Relaxed crystal structures

Cs2Nb3Sb3 (P-6m2), relaxed in r2SCAN+rVV10:
{"group": "P-6m2", "cell": {"a": 11.472, "c": 4.779}, "sites": [["Cs", "3k", 0.5408, 0.4592, 0.5], ["Cs", "1c", "1/3", "2/3", 0], ["Nb", "3k", 0.9213, 0.0787, 0.5], ["Nb", "3j", 0.0977, 0.9023, 0], ["Sb", "3j", 0.8352, 0.1648, 0], ["Sb", "3k", 0.1716, 0.8284, 0.5]]}

CsY3Sb2Te2 (R-3m), relaxed in r2SCAN+rVV10:
{"group": "R-3m", "cell": {"a": 4.424, "c": 48.165}, "sites": [["Cs", "3a", 0, 0, 0], ["Y", "3b", 0, 0, 0.5], ["Y", "6c", 0, 0, 0.7594], ["Sb", "6c", 0, 0, 0.1299], ["Te", "6c", 0, 0, 0.3904]]}

Cs2Th5Sb6 (R-3m), relaxed in r2SCAN+rVV10:
{"group": "R-3m", "cell": {"a": 4.555, "c": 85.514}, "sites": [["Th", "3a", 0, 0, 0], ["Sb", "6c", 0, 0, 0.6877], ["Th", "6c", 0, 0, 0.3751], ["Sb", "6c", 0, 0, 0.0633], ["Th", "6c", 0, 0, 0.7519], ["Sb", "6c", 0, 0, 0.4385], ["Cs", "6c", 0, 0, 0.1351]]}

K2Th5Sb6 (R-3m), relaxed in r2SCAN+rVV10:
{"group": "R-3m", "cell": {"a": 4.543, "c": 81.067}, "sites": [["Th", "3a", 0, 0, 0], ["Sb", "6c", 0, 0, 0.6889], ["Th", "6c", 0, 0, 0.3776], ["Sb", "6c", 0, 0, 0.067], ["Th", "6c", 0, 0, 0.757], ["Sb", "6c", 0, 0, 0.4447], ["K", "6c", 0, 0, 0.1384]]}

CsNaTh5Sb6 (R3m), relaxed in r2SCAN+rVV10:
{"group": "R3m", "cell": {"a": 4.571, "c": 74.867}, "sites": [["Th", "3a", 0, 0, 0], ["Sb", "3a", 0, 0, 0.3572], ["Th", "3a", 0, 0, 0.7142], ["Sb", "3a", 0, 0, 0.0719], ["Th", "3a", 0, 0, 0.4299], ["Sb", "3a", 0, 0, 0.7863], ["Cs", "3a", 0, 0, 0.1528], ["Sb", "3a", 0, 0, 0.6428], ["Th", "3a", 0, 0, 0.2855], ["Sb", "3a", 0, 0, 0.9282], ["Th", "3a", 0, 0, 0.5709], ["Sb", "3a", 0, 0, 0.2136], ["Na", "3a", 0, 0, 0.8633]]}

CsNaLa2Th5Sb8 (P3m1), relaxed in r2SCAN+rVV10:
{"group": "P3m1", "cell": {"a": 4.57, "c": 32.646}, "sites": [["Th", "1a", 0, 0, 0], ["Sb", "1b", "1/3", "2/3", 0.0551], ["La", "1c", "2/3", "1/3", 0.1134], ["Sb", "1a", 0, 0, 0.1713], ["Th", "1b", "1/3", "2/3", 0.2262], ["Sb", "1c", "2/3", "1/3", 0.2819], ["Th", "1a", 0, 0, 0.3388], ["Sb", "1b", "1/3", "2/3", 0.3915], ["Cs", "1c", "2/3", "1/3", 0.4677], ["Na", "1b", "1/3", "2/3", 0.5689], ["Sb", "1c", "2/3", "1/3", 0.608], ["Th", "1a", 0, 0, 0.6631], ["Sb", "1b", "1/3", "2/3", 0.7182], ["Th", "1c", "2/3", "1/3", 0.7731], ["Sb", "1a", 0, 0, 0.8286], ["La", "1b", "1/3", "2/3", 0.8865], ["Sb", "1c", "2/3", "1/3", 0.9448]]}

CsLiLa2Th5Sb8 (P3m1), relaxed in r2SCAN+rVV10:
{"group": "P3m1", "cell": {"a": 4.551, "c": 32.258}, "sites": [["Th", "1a", 0, 0, 0], ["Sb", "1b", "1/3", "2/3", 0.056], ["La", "1c", "2/3", "1/3", 0.1153], ["Sb", "1a", 0, 0, 0.1742], ["Th", "1b", "1/3", "2/3", 0.2299], ["Sb", "1c", "2/3", "1/3", 0.2868], ["Th", "1a", 0, 0, 0.3452], ["Sb", "1b", "1/3", "2/3", 0.3983], ["Cs", "1c", "2/3", "1/3", 0.4775], ["Li", "1b", "1/3", "2/3", 0.5841], ["Sb", "1c", "2/3", "1/3", 0.5997], ["Th", "1a", 0, 0, 0.6583], ["Sb", "1b", "1/3", "2/3", 0.7136], ["Th", "1c", "2/3", "1/3", 0.769], ["Sb", "1a", 0, 0, 0.8257], ["La", "1b", "1/3", "2/3", 0.8848], ["Sb", "1c", "2/3", "1/3", 0.9438]]}

CsMoSb (P63/m), relaxed in r2SCAN+rVV10:
{"group": "P6_3/m", "cell": {"a": 12.602, "c": 4.64}, "sites": [["Cs", "6h", 0.4895, 0.1307, 0.25], ["Mo", "6h", 0.1125, 0.9826, 0.25], ["Sb", "6h", 0.2758, 0.2411, 0.25]]}

CsNaLa2Th5Sb8 (P-3m1), relaxed in r2SCAN+rVV10:
{"group": "P-3m1", "cell": {"a": 4.565, "c": 66.453}, "sites": [["Na", "2d", "1/3", "2/3", 0.0143], ["Sb", "2d", "2/3", "1/3", 0.0356], ["Th", "2c", 0, 0, 0.0623], ["Sb", "2d", "1/3", "2/3", 0.0896], ["Th", "2d", "2/3", "1/3", 0.1168], ["Sb", "2c", 0, 0, 0.144], ["La", "2d", "1/3", "2/3", 0.1726], ["Sb", "2d", "2/3", "1/3", 0.2012], ["Th", "2c", 0, 0, 0.2283], ["Sb", "2d", "1/3", "2/3", 0.2554], ["La", "2d", "2/3", "1/3", 0.2841], ["Sb", "2c", 0, 0, 0.3126], ["Th", "2d", "1/3", "2/3", 0.3396], ["Sb", "2d", "2/3", "1/3", 0.3671], ["Th", "2c", 0, 0, 0.3953], ["Sb", "2d", "1/3", "2/3", 0.421], ["Cs", "2d", "2/3", "1/3", 0.4594]]}

CsNaLa2Th5Sb8 (P2/m), relaxed in r2SCAN+rVV10:
{"group": "P2/m", "cell": {"a": 7.92, "b": 4.579, "c": 32.264, "beta": 93.11}, "sites": [["Th", "1a", 0, 0, 0], ["Th", "1e", 0.5, 0.5, 0], ["Sb", "2m", 0.3458, 0, 0.0557], ["Sb", "2n", 0.8457, 0.5, 0.0558], ["La", "2m", 0.6921, 0, 0.1148], ["La", "2n", 0.1923, 0.5, 0.1148], ["Sb", "2m", 0.0387, 0, 0.1733], ["Sb", "2n", 0.5385, 0.5, 0.1734], ["Th", "2m", 0.384, 0, 0.2291], ["Th", "2n", 0.8848, 0.5, 0.2291], ["Sb", "2m", 0.7304, 0, 0.2848], ["Sb", "2n", 0.2299, 0.5, 0.2853], ["Th", "2m", 0.0742, 0, 0.3417], ["Th", "2n", 0.578, 0.5, 0.341], ["Sb", "2m", 0.4272, 0, 0.3958], ["Sb", "2n", 0.9163, 0.5, 0.3969], ["Cs", "2m", 0.7658, 0, 0.474], ["Na", "2n", 0.2632, 0.5, 0.4319]]}
